Relaxed structures from a DFT study of a neutral Ga atom on Si's site in Cl-covered Si(001)-2×1

They can include metastable forms and reference structures, such as a clean host or a free molecule. Learned potentials proposed many of the starting structures, and made any amorphous part.

A slab (Cl16GaH32Si223, net moment 1 μB), relaxed in r2SCAN+rVV10 with the first 64 atoms held:
272
Lattice="15.3748 0 0 0 15.3748 0 0 0 32.5" pbc="T T F"
H 1.133 1.922 6
H 2.711 1.922 6
H 4.977 1.922 6
H 6.554 1.922 6
H 8.82 1.922 6
H 10.398 1.922 6
H 12.664 1.922 6
H 14.242 1.922 6
H 1.133 5.766 6
H 2.711 5.766 6
H 4.977 5.766 6
H 6.554 5.766 6
H 8.82 5.766 6
H 10.398 5.766 6
H 12.664 5.766 6
H 14.242 5.766 6
H 1.133 9.609 6
H 2.711 9.609 6
H 4.977 9.609 6
H 6.554 9.609 6
H 8.82 9.609 6
H 10.398 9.609 6
H 12.664 9.609 6
H 14.242 9.609 6
H 1.133 13.453 6
H 2.711 13.453 6
H 4.977 13.453 6
H 6.554 13.453 6
H 8.82 13.453 6
H 10.398 13.453 6
H 12.664 13.453 6
H 14.242 13.453 6
Si 0 1.922 6.968
Si 3.844 1.922 6.968
Si 7.687 1.922 6.968
Si 11.531 1.922 6.968
Si 0 5.766 6.968
Si 3.844 5.766 6.968
Si 7.687 5.766 6.968
Si 11.531 5.766 6.968
Si 0 9.609 6.968
Si 3.844 9.609 6.968
Si 7.687 9.609 6.968
Si 11.531 9.609 6.968
Si 0 13.453 6.968
Si 3.844 13.453 6.968
Si 7.687 13.453 6.968
Si 11.531 13.453 6.968
Si 0 0 8.327
Si 3.844 0 8.327
Si 7.687 0 8.327
Si 11.531 0 8.327
Si 0 3.844 8.327
Si 3.844 3.844 8.327
Si 7.687 3.844 8.327
Si 11.531 3.844 8.327
Si 0 7.687 8.327
Si 3.844 7.687 8.327
Si 7.687 7.687 8.327
Si 11.531 7.687 8.327
Si 0 11.531 8.327
Si 3.844 11.531 8.327
Si 7.687 11.531 8.327
Si 11.531 11.531 8.327
Si 1.922 0.001 9.681
Si 5.766 0 9.688
Si 9.609 0 9.682
Si 13.453 0 9.688
Si 1.922 3.844 9.681
Si 5.766 3.844 9.687
Si 9.609 3.844 9.682
Si 13.453 3.844 9.687
Si 1.922 7.688 9.682
Si 5.766 7.687 9.687
Si 9.609 7.687 9.682
Si 13.453 7.688 9.687
Si 1.922 11.53 9.681
Si 5.766 11.531 9.688
Si 9.609 11.531 9.681
Si 13.453 11.531 9.687
Si 1.922 1.922 11.038
Si 5.765 1.922 11.048
Si 9.609 1.922 11.037
Si 13.454 1.922 11.048
Si 1.922 5.766 11.037
Si 5.765 5.766 11.048
Si 9.609 5.766 11.037
Si 13.453 5.766 11.048
Si 1.922 9.609 11.038
Si 5.765 9.609 11.048
Si 9.609 9.609 11.037
Si 13.453 9.609 11.048
Si 1.922 13.453 11.035
Si 5.765 13.453 11.048
Si 9.609 13.453 11.037
Si 13.454 13.453 11.048
Si 0.007 1.922 12.402
Si 3.838 1.923 12.402
Si 7.694 1.922 12.401
Si 11.525 1.923 12.401
Si 0.007 5.765 12.401
Si 3.837 5.766 12.401
Si 7.694 5.766 12.401
Si 11.525 5.766 12.401
Si 0.006 9.609 12.402
Si 3.837 9.61 12.402
Si 7.694 9.609 12.401
Si 11.525 9.609 12.401
Si 0.008 13.452 12.4
Si 3.836 13.454 12.4
Si 7.694 13.453 12.401
Si 11.525 13.453 12.401
Si 3.831 0 13.759
Si 7.697 0 13.76
Si 11.522 0 13.76
Si 0.012 3.844 13.76
Si 3.833 3.845 13.76
Si 7.697 3.844 13.76
Si 11.522 3.844 13.76
Si 0.011 7.686 13.76
Si 3.833 7.688 13.76
Si 7.697 7.687 13.76
Si 11.522 7.688 13.76
Si 0.013 11.531 13.759
Si 3.831 11.533 13.758
Si 7.697 11.531 13.76
Si 11.522 11.531 13.76
Si 0.014 15.373 13.758
Si 1.922 0.002 15.142
Si 5.764 -0.001 15.095
Si 9.61 0.001 15.139
Si 1.922 3.846 15.141
Si 5.765 3.846 15.097
Si 9.61 3.846 15.139
Si 13.455 3.845 15.097
Si 1.922 7.687 15.141
Si 5.764 7.688 15.097
Si 9.609 7.686 15.139
Si 13.454 7.686 15.097
Si 1.922 11.531 15.142
Si 5.763 11.535 15.094
Si 9.609 11.531 15.139
Si 13.454 11.533 15.096
Si 13.456 15.372 15.094
Si 5.761 1.921 16.443
Si 13.46 1.918 16.441
Si 5.766 5.767 16.45
Si 5.76 9.614 16.442
Si 13.458 9.61 16.444
Si 5.764 13.455 16.449
Si 13.455 13.452 16.45
Si 1.922 1.925 16.509
Si 9.61 1.924 16.508
Si 1.922 5.766 16.51
Si 9.61 5.766 16.51
Si 13.454 5.765 16.45
Si 1.922 9.608 16.509
Si 9.609 9.608 16.508
Si 1.922 13.454 16.508
Si 9.61 13.453 16.508
Si 3.876 1.926 17.838
Si 7.651 1.925 17.827
Si 11.571 1.92 17.825
Si 15.345 1.926 17.838
Si 3.875 5.767 17.839
Si 7.656 5.768 17.837
Si 11.563 5.764 17.837
Si 15.344 5.766 17.839
Si 3.875 9.608 17.838
Si 7.648 9.613 17.825
Si 11.567 9.608 17.829
Si 15.344 9.607 17.838
Si 3.874 13.454 17.839
Si 7.657 13.456 17.836
Si 11.562 13.452 17.836
Si 15.345 13.454 17.839
Si 3.89 0.004 19.196
Si 7.642 0.008 19.196
Si 11.578 0.003 19.196
Si 15.33 0.003 19.196
Si 3.896 3.847 19.202
Si 7.646 3.842 19.196
Si 11.577 3.834 19.193
Si 15.325 3.846 19.201
Si 3.894 7.688 19.201
Si 7.642 7.697 19.194
Si 11.574 7.689 19.198
Si 15.324 7.686 19.201
Si 3.89 11.531 19.196
Si 7.641 11.53 19.196
Si 11.577 11.525 19.197
Si 15.33 11.53 19.196
Si 9.614 3.839 20.434
Si 9.605 7.7 20.436
Si 1.923 0.003 20.461
Si 9.61 0.005 20.456
Si 1.923 3.845 20.458
Si 1.922 7.688 20.458
Si 1.922 11.531 20.461
Si 9.609 11.532 20.457
Si 5.766 0.007 20.646
Si 13.454 0.005 20.646
Si 5.765 11.529 20.646
Si 13.454 11.528 20.646
Si 5.773 3.856 20.653
Si 13.449 3.853 20.653
Si 5.771 7.681 20.653
Si 13.448 7.679 20.654
Si 1.923 1.925 21.789
Si 9.611 1.936 21.787
Si 1.923 5.767 21.784
Ga 9.611 5.765 21.843
Si 1.922 9.609 21.789
Si 9.609 9.601 21.788
Si 1.923 13.454 21.786
Si 9.61 13.456 21.784
Si 5.773 1.93 22.04
Si 13.449 1.927 22.041
Si 5.772 9.607 22.041
Si 13.447 9.605 22.041
Si 5.766 13.456 22.033
Si 13.454 13.454 22.033
Si 5.766 5.769 22.069
Si 13.454 5.765 22.069
Si 0.096 1.926 23.276
Si 3.751 1.926 23.276
Si 7.792 1.944 23.28
Si 11.43 1.941 23.281
Si 0.108 5.766 23.271
Si 3.737 5.768 23.271
Si 7.745 5.773 23.338
Si 11.475 5.766 23.338
Si 0.095 9.608 23.276
Si 3.749 9.609 23.276
Si 7.79 9.597 23.283
Si 11.428 9.594 23.282
Si 0.097 13.455 23.275
Si 3.748 13.455 23.275
Si 7.785 13.457 23.27
Si 11.435 13.455 23.27
Si 0.715 0.003 24.489
Si 3.132 0.003 24.488
Si 8.402 0.009 24.482
Si 10.82 0.006 24.483
Si 0.716 3.846 24.492
Si 3.13 3.847 24.492
Si 8.397 3.862 24.528
Si 10.826 3.858 24.531
Si 0.715 7.687 24.492
Si 3.129 7.688 24.492
Si 8.395 7.68 24.532
Si 10.823 7.675 24.53
Si 0.714 11.531 24.489
Si 3.131 11.531 24.489
Si 8.4 11.532 24.483
Si 10.819 11.529 24.483
Cl 0.008 0.001 26.421
Cl 3.838 0 26.421
Cl 0.002 3.848 26.422
Cl 3.845 3.847 26.421
Cl -0.001 7.687 26.421
Cl 3.845 7.686 26.421
Cl 0.008 11.534 26.421
Cl 3.837 11.533 26.422
Cl 7.694 11.555 26.416
Cl 11.526 11.551 26.415
Cl 7.695 15.362 26.415
Cl 11.527 15.358 26.415
Cl 7.717 3.763 26.472
Cl 11.502 3.757 26.476
Cl 7.719 7.783 26.478
Cl 11.503 7.776 26.474

A slab (Cl16GaH32Si223), relaxed in r2SCAN+rVV10 with the first 64 atoms held:
272
Lattice="15.3748 0 0 0 15.3748 0 0 0 32.5" pbc="T T F"
H 1.133 1.922 6
H 2.711 1.922 6
H 4.977 1.922 6
H 6.554 1.922 6
H 8.82 1.922 6
H 10.398 1.922 6
H 12.664 1.922 6
H 14.242 1.922 6
H 1.133 5.766 6
H 2.711 5.766 6
H 4.977 5.766 6
H 6.554 5.766 6
H 8.82 5.766 6
H 10.398 5.766 6
H 12.664 5.766 6
H 14.242 5.766 6
H 1.133 9.609 6
H 2.711 9.609 6
H 4.977 9.609 6
H 6.554 9.609 6
H 8.82 9.609 6
H 10.398 9.609 6
H 12.664 9.609 6
H 14.242 9.609 6
H 1.133 13.453 6
H 2.711 13.453 6
H 4.977 13.453 6
H 6.554 13.453 6
H 8.82 13.453 6
H 10.398 13.453 6
H 12.664 13.453 6
H 14.242 13.453 6
Si 0 1.922 6.968
Si 3.844 1.922 6.968
Si 7.687 1.922 6.968
Si 11.531 1.922 6.968
Si 0 5.766 6.968
Si 3.844 5.766 6.968
Si 7.687 5.766 6.968
Si 11.531 5.766 6.968
Si 0 9.609 6.968
Si 3.844 9.609 6.968
Si 7.687 9.609 6.968
Si 11.531 9.609 6.968
Si 0 13.453 6.968
Si 3.844 13.453 6.968
Si 7.687 13.453 6.968
Si 11.531 13.453 6.968
Si 0 0 8.327
Si 3.844 0 8.327
Si 7.687 0 8.327
Si 11.531 0 8.327
Si 0 3.844 8.327
Si 3.844 3.844 8.327
Si 7.687 3.844 8.327
Si 11.531 3.844 8.327
Si 0 7.687 8.327
Si 3.844 7.687 8.327
Si 7.687 7.687 8.327
Si 11.531 7.687 8.327
Si 0 11.531 8.327
Si 3.844 11.531 8.327
Si 7.687 11.531 8.327
Si 11.531 11.531 8.327
Si 1.922 0 9.682
Si 5.766 0 9.688
Si 9.609 0 9.682
Si 13.453 0 9.685
Si 1.922 3.844 9.682
Si 5.765 3.844 9.688
Si 9.609 3.844 9.682
Si 13.453 3.844 9.687
Si 1.922 7.687 9.682
Si 5.766 7.687 9.688
Si 9.609 7.688 9.682
Si 13.453 7.687 9.687
Si 1.922 11.531 9.682
Si 5.766 11.531 9.688
Si 9.609 11.531 9.682
Si 13.453 11.531 9.687
Si 1.922 1.922 11.038
Si 5.765 1.922 11.048
Si 9.608 1.922 11.039
Si 13.453 1.92 11.045
Si 1.922 5.765 11.038
Si 5.765 5.766 11.048
Si 9.608 5.766 11.038
Si 13.453 5.766 11.048
Si 1.923 9.609 11.038
Si 5.766 9.609 11.048
Si 9.609 9.609 11.038
Si 13.453 9.609 11.048
Si 1.923 13.453 11.038
Si 5.765 13.453 11.048
Si 9.608 13.453 11.039
Si 13.453 13.455 11.045
Si 0.005 1.919 12.399
Si 3.838 1.922 12.403
Si 7.692 1.922 12.403
Si 11.526 1.92 12.399
Si 0.006 5.765 12.402
Si 3.838 5.766 12.403
Si 7.693 5.766 12.403
Si 11.525 5.766 12.402
Si 0.006 9.608 12.402
Si 3.838 9.609 12.403
Si 7.693 9.608 12.403
Si 11.525 9.61 12.402
Si 0.005 13.455 12.399
Si 3.839 13.452 12.404
Si 7.692 13.452 12.403
Si 11.527 13.456 12.399
Si 0.01 -0.001 13.761
Si 3.834 0 13.762
Si 7.696 0 13.762
Si 11.521 0 13.761
Si 0.006 3.84 13.756
Si 3.834 3.845 13.762
Si 7.696 3.844 13.762
Si 11.524 3.841 13.756
Si 0.01 7.687 13.761
Si 3.835 7.688 13.763
Si 7.696 7.687 13.762
Si 11.521 7.688 13.76
Si 0.006 11.533 13.756
Si 3.835 11.531 13.762
Si 7.696 11.53 13.762
Si 11.524 11.534 13.756
Si 1.922 0 15.141
Si 5.765 0 15.102
Si 9.608 0 15.141
Si 13.453 0 15.099
Si 1.917 3.84 15.133
Si 5.765 3.849 15.104
Si 9.613 3.84 15.133
Si 13.452 3.843 15.098
Si 1.922 7.687 15.14
Si 5.765 7.687 15.103
Si 9.609 7.687 15.14
Si 13.453 7.687 15.1
Si 1.918 11.534 15.133
Si 5.766 11.526 15.104
Si 9.614 11.535 15.132
Si 13.453 11.531 15.098
Si 13.452 1.922 16.449
Si 13.452 5.765 16.45
Si 13.452 9.609 16.45
Si 13.452 13.452 16.449
Si 1.923 1.923 16.506
Si 5.765 1.924 16.451
Si 9.607 1.923 16.506
Si 1.917 5.758 16.498
Si 5.765 5.769 16.459
Si 9.612 5.758 16.498
Si 1.917 9.616 16.498
Si 5.765 9.605 16.459
Si 9.612 9.617 16.498
Si 1.923 13.451 16.506
Si 5.765 13.451 16.451
Si 9.607 13.451 16.506
Si 3.873 1.926 17.84
Si 7.656 1.927 17.84
Si 11.559 1.923 17.835
Si 15.345 1.924 17.834
Si 3.859 5.774 17.832
Si 7.67 5.774 17.831
Si 11.559 5.767 17.835
Si 15.345 5.767 17.835
Si 3.86 9.6 17.831
Si 7.671 9.6 17.831
Si 11.56 9.606 17.834
Si 15.346 9.606 17.835
Si 3.874 13.448 17.84
Si 7.656 13.448 17.84
Si 11.56 13.45 17.834
Si 15.345 13.451 17.835
Si 3.888 0 19.195
Si 7.64 0 19.194
Si 11.572 -0.001 19.19
Si 15.331 0.001 19.19
Si 11.573 3.845 19.194
Si 15.331 3.846 19.194
Si 3.892 3.852 19.197
Si 7.637 3.852 19.196
Si 3.871 7.687 19.188
Si 7.657 7.687 19.188
Si 11.581 7.686 19.2
Si 15.323 7.687 19.2
Si 3.891 11.522 19.196
Si 7.637 11.522 19.196
Si 11.573 11.528 19.193
Si 15.33 11.529 19.194
Si 1.917 7.687 20.446
Si 9.612 7.686 20.446
Si 1.921 0 20.459
Si 9.608 -0.001 20.459
Si 1.923 3.848 20.459
Si 9.606 3.848 20.459
Si 1.923 11.526 20.459
Si 9.606 11.525 20.458
Si 5.764 -0.001 20.645
Si 13.452 -0.001 20.633
Si 13.452 3.845 20.639
Si 13.452 7.687 20.64
Si 13.452 11.528 20.639
Si 5.765 3.847 20.655
Ga 5.765 7.686 20.652
Si 5.765 11.527 20.655
Si 1.921 1.924 21.785
Si 9.609 1.923 21.784
Si 1.93 5.769 21.789
Si 9.6 5.768 21.789
Si 1.928 9.605 21.789
Si 9.599 9.605 21.789
Si 9.608 13.449 21.784
Si 1.92 13.45 21.784
Si 5.765 1.92 22.035
Si 13.452 1.919 22.025
Si 13.452 5.766 22.034
Si 13.451 9.607 22.034
Si 5.764 13.454 22.035
Si 13.451 13.454 22.025
Si 5.765 5.743 22.068
Si 5.763 9.631 22.068
Si 0.09 1.92 23.269
Si 3.744 1.926 23.276
Si 7.786 1.926 23.276
Si 11.439 1.92 23.269
Si 3.751 5.748 23.29
Si 7.778 5.749 23.289
Si 0.097 5.764 23.272
Si 11.432 5.764 23.272
Si 0.096 9.609 23.272
Si 3.75 9.623 23.289
Si 7.777 9.624 23.289
Si 11.431 9.609 23.271
Si 3.743 13.446 23.275
Si 7.785 13.447 23.276
Si 0.09 13.452 23.269
Si 11.438 13.453 23.269
Si 0.707 -0.001 24.484
Si 3.123 -0.001 24.484
Si 8.406 -0.001 24.484
Si 10.823 -0.001 24.484
Si 0.694 3.838 24.492
Si 3.106 3.838 24.507
Si 8.424 3.838 24.506
Si 10.836 3.839 24.492
Si 0.712 7.686 24.487
Si 3.13 7.686 24.489
Si 8.398 7.687 24.489
Si 10.816 7.687 24.488
Si 0.692 11.533 24.492
Si 3.104 11.535 24.505
Si 8.423 11.535 24.506
Si 10.835 11.534 24.492
Cl 0 0 26.417
Cl 7.7 0 26.417
Cl 3.811 3.821 26.441
Cl 7.717 3.824 26.439
Cl 11.56 3.836 26.418
Cl 15.345 3.837 26.419
Cl 3.827 7.686 26.428
Cl 7.703 7.687 26.428
Cl 11.53 7.686 26.419
Cl 15.373 7.687 26.419
Cl 3.811 11.548 26.439
Cl 11.56 11.536 26.418
Cl 15.343 11.538 26.419
Cl 7.718 11.551 26.439
Cl 3.83 15.372 26.417
Cl 11.53 15.373 26.416

A slab (Cl16GaH32Si223, net moment 0.8 μB), relaxed in r2SCAN+rVV10 with the first 64 atoms held:
272
Lattice="15.3748 0 0 0 15.3748 0 0 0 32.5" pbc="T T F"
H 1.133 1.922 6
H 2.711 1.922 6
H 4.977 1.922 6
H 6.554 1.922 6
H 8.82 1.922 6
H 10.398 1.922 6
H 12.664 1.922 6
H 14.242 1.922 6
H 1.133 5.766 6
H 2.711 5.766 6
H 4.977 5.766 6
H 6.554 5.766 6
H 8.82 5.766 6
H 10.398 5.766 6
H 12.664 5.766 6
H 14.242 5.766 6
H 1.133 9.609 6
H 2.711 9.609 6
H 4.977 9.609 6
H 6.554 9.609 6
H 8.82 9.609 6
H 10.398 9.609 6
H 12.664 9.609 6
H 14.242 9.609 6
H 1.133 13.453 6
H 2.711 13.453 6
H 4.977 13.453 6
H 6.554 13.453 6
H 8.82 13.453 6
H 10.398 13.453 6
H 12.664 13.453 6
H 14.242 13.453 6
Si 0 1.922 6.968
Si 3.844 1.922 6.968
Si 7.687 1.922 6.968
Si 11.531 1.922 6.968
Si 0 5.766 6.968
Si 3.844 5.766 6.968
Si 7.687 5.766 6.968
Si 11.531 5.766 6.968
Si 0 9.609 6.968
Si 3.844 9.609 6.968
Si 7.687 9.609 6.968
Si 11.531 9.609 6.968
Si 0 13.453 6.968
Si 3.844 13.453 6.968
Si 7.687 13.453 6.968
Si 11.531 13.453 6.968
Si 0 0 8.327
Si 3.844 0 8.327
Si 7.687 0 8.327
Si 11.531 0 8.327
Si 0 3.844 8.327
Si 3.844 3.844 8.327
Si 7.687 3.844 8.327
Si 11.531 3.844 8.327
Si 0 7.687 8.327
Si 3.844 7.687 8.327
Si 7.687 7.687 8.327
Si 11.531 7.687 8.327
Si 0 11.531 8.327
Si 3.844 11.531 8.327
Si 7.687 11.531 8.327
Si 11.531 11.531 8.327
Si 1.922 0 9.68
Si 5.766 0 9.688
Si 9.609 0 9.682
Si 13.452 0 9.688
Si 1.922 3.844 9.682
Si 5.765 3.844 9.688
Si 9.609 3.844 9.682
Si 13.453 3.844 9.688
Si 1.922 7.687 9.682
Si 5.766 7.687 9.688
Si 9.609 7.687 9.682
Si 13.453 7.687 9.688
Si 1.922 11.531 9.682
Si 5.766 11.53 9.688
Si 9.609 11.53 9.682
Si 13.453 11.531 9.688
Si 1.922 1.921 11.035
Si 5.766 1.922 11.048
Si 9.609 1.922 11.038
Si 13.452 1.922 11.048
Si 1.922 5.766 11.038
Si 5.766 5.765 11.049
Si 9.609 5.766 11.038
Si 13.452 5.766 11.049
Si 1.922 9.609 11.038
Si 5.766 9.609 11.049
Si 9.609 9.609 11.038
Si 13.452 9.609 11.049
Si 1.922 13.454 11.035
Si 5.767 13.452 11.048
Si 9.609 13.453 11.038
Si 13.452 13.453 11.048
Si 0.006 1.92 12.399
Si 3.837 1.921 12.399
Si 7.694 1.922 12.403
Si 11.523 1.924 12.403
Si 0.006 5.766 12.402
Si 3.838 5.766 12.402
Si 7.694 5.766 12.403
Si 11.524 5.767 12.403
Si 0.006 9.608 12.402
Si 3.838 9.609 12.402
Si 7.694 9.608 12.403
Si 11.525 9.609 12.403
Si 0.007 13.454 12.399
Si 3.837 13.455 12.399
Si 7.695 13.451 12.403
Si 11.524 13.452 12.403
Si 0.01 0 13.759
Si 3.833 0 13.759
Si 7.698 -0.001 13.761
Si 11.52 0.001 13.761
Si 0.012 3.841 13.757
Si 3.831 3.842 13.756
Si 7.698 3.845 13.762
Si 11.519 3.846 13.762
Si 0.009 7.687 13.762
Si 3.834 7.688 13.762
Si 7.698 7.687 13.763
Si 11.52 7.688 13.763
Si 0.013 11.533 13.756
Si 3.831 11.533 13.757
Si 7.699 11.529 13.762
Si 11.52 11.53 13.762
Si 1.922 0 15.138
Si 5.766 0 15.098
Si 9.609 0 15.141
Si 13.452 0 15.098
Si 1.921 3.843 15.139
Si 5.762 3.841 15.093
Si 13.455 3.841 15.093
Si 9.609 3.85 15.146
Si 1.922 7.687 15.141
Si 5.767 7.687 15.102
Si 9.609 7.687 15.145
Si 13.452 7.687 15.102
Si 1.922 11.531 15.139
Si 5.763 11.534 15.093
Si 9.61 11.524 15.146
Si 13.457 11.534 15.093
Si 5.765 1.922 16.446
Si 13.453 1.922 16.447
Si 5.762 5.759 16.444
Si 13.456 5.759 16.444
Si 5.762 9.616 16.444
Si 13.456 9.616 16.443
Si 5.764 13.452 16.447
Si 13.453 13.452 16.446
Si 1.922 1.921 16.506
Si 9.609 1.924 16.507
Si 1.921 5.764 16.507
Si 9.609 5.771 16.52
Si 1.922 9.61 16.507
Si 9.609 9.603 16.52
Si 1.921 13.453 16.506
Si 9.609 13.451 16.507
Si 3.874 1.922 17.835
Si 7.655 1.925 17.835
Si 11.562 1.924 17.835
Si 15.344 1.922 17.835
Si 3.874 5.766 17.835
Si 7.646 5.774 17.838
Si 11.571 5.774 17.838
Si 15.343 5.766 17.835
Si 3.874 9.608 17.835
Si 7.647 9.6 17.838
Si 11.573 9.6 17.837
Si 15.344 9.608 17.835
Si 7.656 13.45 17.835
Si 11.563 13.449 17.835
Si 3.874 13.452 17.835
Si 15.344 13.452 17.835
Si 3.889 0 19.194
Si 7.641 0.001 19.19
Si 11.577 -0.001 19.19
Si 15.328 0 19.194
Si 3.889 3.843 19.193
Si 7.644 3.848 19.195
Si 11.574 3.846 19.195
Si 15.329 3.844 19.193
Si 3.88 7.687 19.198
Si 7.609 7.688 19.196
Si 11.608 7.687 19.196
Si 15.337 7.687 19.197
Si 3.889 11.531 19.193
Si 7.643 11.528 19.195
Si 11.574 11.526 19.194
Si 15.328 11.531 19.193
Si 9.609 -0.001 20.45
Si 1.921 0 20.457
Si 1.921 3.844 20.457
Si 9.608 3.834 20.466
Si 1.921 7.687 20.455
Ga 9.609 7.685 20.451
Si 1.921 11.53 20.457
Si 9.609 11.539 20.464
Si 5.766 0 20.643
Si 13.451 -0.001 20.642
Si 5.765 3.845 20.641
Si 13.452 3.845 20.641
Si 5.75 7.687 20.636
Si 13.468 7.687 20.635
Si 5.765 11.529 20.641
Si 13.452 11.529 20.641
Si 1.922 1.922 21.784
Si 9.609 1.909 21.784
Si 9.609 5.728 21.806
Si 1.921 5.766 21.784
Si 1.921 9.608 21.784
Si 9.608 9.645 21.805
Si 1.921 13.452 21.784
Si 9.608 13.463 21.784
Si 5.767 1.923 22.034
Si 13.45 1.922 22.034
Si 5.769 5.765 22.036
Si 13.448 5.765 22.036
Si 5.768 9.609 22.036
Si 13.448 9.608 22.035
Si 5.767 13.452 22.034
Si 13.45 13.451 22.034
Si 0.096 1.922 23.272
Si 3.747 1.922 23.273
Si 7.786 1.924 23.274
Si 11.432 1.924 23.274
Si 7.783 5.748 23.284
Si 11.434 5.747 23.284
Si 0.095 5.764 23.27
Si 3.747 5.764 23.271
Si 0.095 9.61 23.271
Si 3.747 9.609 23.27
Si 7.783 9.624 23.284
Si 11.434 9.624 23.283
Si 7.786 13.448 23.273
Si 11.431 13.448 23.273
Si 0.095 13.452 23.273
Si 3.747 13.452 23.272
Si 0.713 -0.001 24.486
Si 3.13 -0.001 24.486
Si 8.399 -0.001 24.486
Si 0.713 3.844 24.486
Si 3.129 3.844 24.487
Si 8.398 3.839 24.512
Si 10.82 3.838 24.511
Si 0.713 7.687 24.484
Si 3.13 7.687 24.484
Si 8.4 7.687 24.476
Si 10.817 7.686 24.476
Si 0.713 11.529 24.487
Si 3.129 11.53 24.487
Si 8.397 11.534 24.511
Si 10.819 11.533 24.51
Si 10.818 15.373 24.486
Cl 0.005 0 26.419
Cl 3.837 -0.001 26.419
Cl 0.004 3.843 26.418
Cl 3.839 3.842 26.419
Cl 7.696 3.793 26.447
Cl 11.521 3.793 26.447
Cl 0.004 7.687 26.416
Cl 3.838 7.687 26.417
Cl 7.706 7.686 26.416
Cl 11.512 7.687 26.416
Cl 0.004 11.532 26.419
Cl 3.839 11.531 26.418
Cl 7.696 11.579 26.446
Cl 11.522 11.578 26.446
Cl 7.694 15.373 26.419
Cl 11.523 15.373 26.419
